Relaxed surfaces of In2SiO5 (Pnnm)

Miller indices refer to the conventional cell with roughly a = 8.4 Å, b = 8.6 Å, c = 6.2 Å. A slab's termination, or an adsorbate's site, needn't be the most stable one. Unless it was free, the lattice is the bulk crystal's, which may come from another functional.

A (110) slab (16 In, 40 O and 8 Si atoms), relaxed in r2SCAN with the first 22 atoms held:
64
Lattice="6.2664 0 0 0 12.0869 0 0 0 27.9526" pbc="T T F"
O 1.343 2.068 11.408
O 4.923 2.068 11.408
In 3.133 2.799 12.281
O 0 11.668 12.332
O 3.133 11.556 12.356
O 0 8.822 12.678
O 1.79 6.279 13.213
O 4.476 6.279 13.213
O 3.133 1.495 13.943
O 3.133 4.091 14.01
Si 3.133 5.73 13.982
In 0 7.142 13.957
In 0 10.531 13.996
Si 3.133 11.943 13.971
O 1.79 11.394 14.74
O 4.476 11.394 14.74
O 0 8.851 15.275
O 0 6.005 15.621
O 3.133 6.117 15.596
In 3.133 2.787 15.671
O 1.343 3.518 16.545
O 4.923 3.518 16.545
O 1.818 0.39 7.29
O 4.448 0.39 7.29
In 0 0.943 7.937
O 3.133 10.154 7.864
Si 3.133 11.804 7.925
O 0 2.678 9.113
In 3.133 9.015 9.496
O 0 11.877 9.615
O 3.133 12.067 9.624
O 3.133 7.032 10.116
O 1.383 9.531 10.552
O 4.883 9.531 10.552
Si 0 2.779 10.704
O 0 7.206 10.661
In 1.526 11.902 10.946
In 4.74 11.902 10.946
In 1.609 5.866 11.011
In 4.658 5.866 11.011
Si 0 8.847 11.04
O 0 4.439 11.096
O 3.133 4.5 11.107
O 3.133 1.086 16.846
O 0 1.147 16.857
Si 0 8.826 16.912
In 1.609 11.807 16.941
In 4.658 11.807 16.941
In 1.526 5.771 17.007
In 4.74 5.771 17.007
Si 0 2.807 17.248
O 0 10.467 17.292
O 1.383 8.142 17.401
O 4.883 8.142 17.401
O 3.133 10.641 17.837
O 3.133 5.606 18.328
O 0 5.796 18.338
In 3.133 8.658 18.456
O 0 2.908 18.84
In 0 4.643 20.015
Si 3.133 5.869 20.027
O 3.133 7.519 20.088
O 1.818 5.196 20.663
O 4.448 5.196 20.663

A (101) slab (24 In, 60 O and 12 Si atoms), relaxed in r2SCAN:
96
Lattice="8.6112 0 0 0 10.5456 0 0 0 28.8412" pbc="T T F"
O 1.374 4.538 7.168
O 2.931 9.811 7.168
O 1.135 1.283 7.354
O 3.171 6.556 7.354
In 0.278 2.995 7.97
In 4.028 8.268 7.97
Si 2.035 0.181 8.124
Si 2.271 5.454 8.124
O 7.401 4.295 8.704
O 5.516 9.568 8.704
O 3.426 4.48 8.862
O 0.88 9.752 8.862
In 5.451 4.774 8.975
In 7.465 10.047 8.975
O 3.005 0.792 9.361
O 7.238 1.469 9.433
O 1.3 6.065 9.361
O 5.678 6.742 9.433
O 1.074 3.066 9.884
O 3.231 8.339 9.884
In 3.049 2.751 10.124
O 5.158 3.037 10.124
In 1.257 8.024 10.124
O 7.758 8.31 10.124
In 8.58 4.652 10.517
In 4.336 9.925 10.517
Si 6.381 2.094 10.663
Si 6.536 7.367 10.663
O 5.562 0.883 11.458
O 7.355 6.156 11.458
O 7.34 3.024 11.605
O 5.577 8.297 11.605
O 2.985 2.876 12.23
O 1.321 8.148 12.23
O 1.208 4.962 12.332
O 3.098 10.235 12.332
In 4.295 1.247 13.211
Si 2.069 3.836 13.192
In 0.011 6.52 13.211
Si 2.237 9.109 13.192
In 7.416 3.15 13.717
In 5.5 8.423 13.717
O 5.432 2.825 13.909
O 0.895 2.944 13.902
O 7.485 8.098 13.909
O 3.411 8.217 13.902
O 3.019 4.509 14.351
O 1.287 9.782 14.351
O 7.324 5.113 14.49
O 5.592 10.386 14.49
O 7.716 1.405 14.939
O 3.179 1.524 14.932
O 5.2 6.678 14.939
O 1.126 6.797 14.932
In 1.195 1.199 15.124
In 3.111 6.472 15.124
Si 6.542 0.513 15.649
In 4.317 3.102 15.63
Si 6.375 5.786 15.649
In 8.6 8.375 15.63
O 5.513 4.659 16.509
O 7.403 9.932 16.509
O 5.627 1.473 16.611
O 7.29 6.746 16.611
O 1.272 1.325 17.236
O 3.034 6.598 17.236
O 3.049 3.466 17.384
O 1.256 8.739 17.384
Si 2.23 2.255 18.178
Si 2.075 7.528 18.178
In 4.275 4.97 18.324
In 0.031 10.242 18.324
O 3.453 1.312 18.718
In 5.562 1.598 18.717
O 0.853 6.585 18.718
In 7.355 6.87 18.717
O 7.537 1.283 18.957
O 5.38 6.556 18.957
O 1.373 2.88 19.408
O 2.933 8.153 19.408
O 5.606 3.557 19.48
O 7.311 8.83 19.48
In 1.146 4.848 19.867
In 3.16 10.121 19.867
O 7.731 5.142 19.98
O 5.185 10.415 19.98
O 1.21 0.054 20.138
O 3.096 5.327 20.138
Si 6.576 4.168 20.718
Si 6.341 9.441 20.718
In 8.333 1.354 20.872
In 4.583 6.627 20.872
O 7.476 3.066 21.487
O 5.44 8.339 21.487
O 5.68 5.084 21.673
O 7.237 10.356 21.673

A (010) slab (16 In, 40 O and 8 Si atoms), relaxed in r2SCAN:
64
Lattice="6.2664 0 0 0 8.4818 0 0 0 33.4803" pbc="T T F"
O 1.867 6.479 7.208
O 4.4 6.479 7.208
In 0 6.74 7.678
Si 3.133 6.534 8.236
O 3.133 7.975 9.132
O 0 8.12 9.123
O 3.133 5.377 9.325
In 1.551 8.372 10.516
In 4.715 8.372 10.516
O 3.133 3.126 11.168
In 3.133 5.167 11.349
O 0 0.932 11.405
O 1.323 6.477 11.54
O 4.943 6.477 11.54
O 3.133 0.606 11.761
Si 3.133 2.146 12.427
Si 0 6.348 12.509
In 0 1.219 13.434
O 1.79 2.312 13.377
O 4.476 2.312 13.377
O 0 4.957 13.379
O 3.133 5.031 13.396
O 0 7.536 13.64
In 1.628 4.223 14.585
In 4.638 4.223 14.585
O 0 0.907 15.511
O 3.133 3.427 15.742
O 0 3.464 15.82
In 0 7.258 15.766
O 1.792 6.134 15.855
O 4.474 6.134 15.855
Si 0 2.053 16.688
Si 3.133 6.294 16.792
O 1.341 1.893 17.625
O 4.925 1.893 17.625
In 3.133 3.017 17.715
O 0 7.668 17.738
O 3.133 7.705 17.66
O 3.133 5.148 17.97
In 1.505 8.464 18.895
In 4.761 8.464 18.895
O 3.133 3.295 19.84
In 3.133 5.46 20.047
O 3.133 0.716 20.101
O 0 0.79 20.084
O 1.343 6.553 20.103
O 4.924 6.553 20.103
Si 3.133 2.107 20.972
Si 0 6.387 21.054
O 0 4.847 21.719
O 1.81 2.237 21.94
O 4.456 2.237 21.94
In 0 0.926 22.131
O 3.133 5.173 22.076
O 0 7.367 22.313
In 1.582 4.131 22.964
In 4.684 4.131 22.964
O 0 1.136 24.155
O 0 3.734 24.349
O 3.133 3.879 24.357
Si 0 2.293 25.245
In 3.133 2.499 25.803
O 1.267 2.238 26.273
O 5 2.238 26.273
